Relaxed crystal structures

Na3MoO3F3 (R3), relaxed in PBE:
{"group": "R3", "cell": {"a": 5.687, "c": 14.9}, "sites": [["Na", "3a", 0, 0, 0], ["Na", "3a", 0, 0, 0.2189], ["Na", "3a", 0, 0, 0.5014], ["Mo", "3a", 0, 0, 0.7264], ["O", "9b", 0.0335, 0.4088, 0.4429], ["F", "9b", 0.0798, 0.6908, 0.2909]]}

TiOF2 (P3121), relaxed in PBE:
{"group": "P3_121", "cell": {"a": 5.472, "c": 6.629}, "sites": [["Ti", "3a", 0.2994, 0, "1/3"], ["O", "3b", 0.8275, 0, "5/6"], ["F", "6c", 0.6809, 0.1826, 0.4904]]}

Al(OH)F2 (I41/amd), relaxed in PBE:
{"group": "I4_1/amd", "origin": 2, "cell": {"a": 7.014, "c": 9.918}, "sites": [["Al", "8c", 0, 0, 0], ["O", "8e", 0, 0.25, 0.0672], ["H", "8e", 0, 0.25, 0.1648], ["F", "16g", 0.1849, 0.4349, 0.875]]}

Si2O3F2 (I213), relaxed in PBE:
{"group": "I2_13", "cell": {"a": 8.621}, "sites": [["Si", "8a", 0.1566, 0.1566, 0.1566], ["F", "8a", 0.2632, 0.2632, 0.2632], ["O", "12b", 0.1129, 0, 0.25]]}

SiB2O4F2 (I-42d), relaxed in PBE:
{"group": "I-42d", "cell": {"a": 9.052, "c": 12.845}, "sites": [["Si", "4a", 0, 0, 0], ["B", "8d", 0.0411, 0.25, 0.125], ["F", "8d", 0.1896, 0.25, 0.125], ["O", "16e", 0.965, 0.1433, 0.0729]]}

B7O9F3 (R3), relaxed in PBE:
{"group": "R3", "cell": {"a": 14.165, "c": 8.694}, "sites": [["B", "3a", 0, 0, 0], ["B", "9b", 0.1943, 0.0412, -0.0187], ["B", "9b", 0.2612, 0.9555, 0.7903], ["O", "9b", 0.1114, 0.0625, 0.0061], ["O", "9b", 0.1853, 0.9694, 0.8682], ["O", "9b", 0.2856, 0.0973, 0.0729], ["F", "9b", 0.3605, 0.0427, 0.7617]]}

B7O9F3 (C2), relaxed in PBE:
{"group": "C2", "cell": {"a": 12.307, "b": 11.197, "c": 8.112, "beta": 110.1}, "sites": [["B", "4c", 0.1481, 0.9789, 0.2993], ["B", "4c", 0.3966, 0.3332, 0.4994], ["B", "2a", 0, 0.014, 0], ["B", "4c", 0.2743, 0.1509, 0.4388], ["O", "4c", 0.0587, 0.9505, 0.1478], ["O", "4c", 0.2175, 0.0761, 0.3037], ["O", "4c", 0.3578, 0.2251, 0.4207], ["O", "4c", 0.1733, 0.9029, 0.4396], ["O", "2b", 0, 0.879, 0.5], ["F", "2a", 0, 0.1336, 0], ["F", "4c", 0.2484, 0.1517, 0.5866]]}
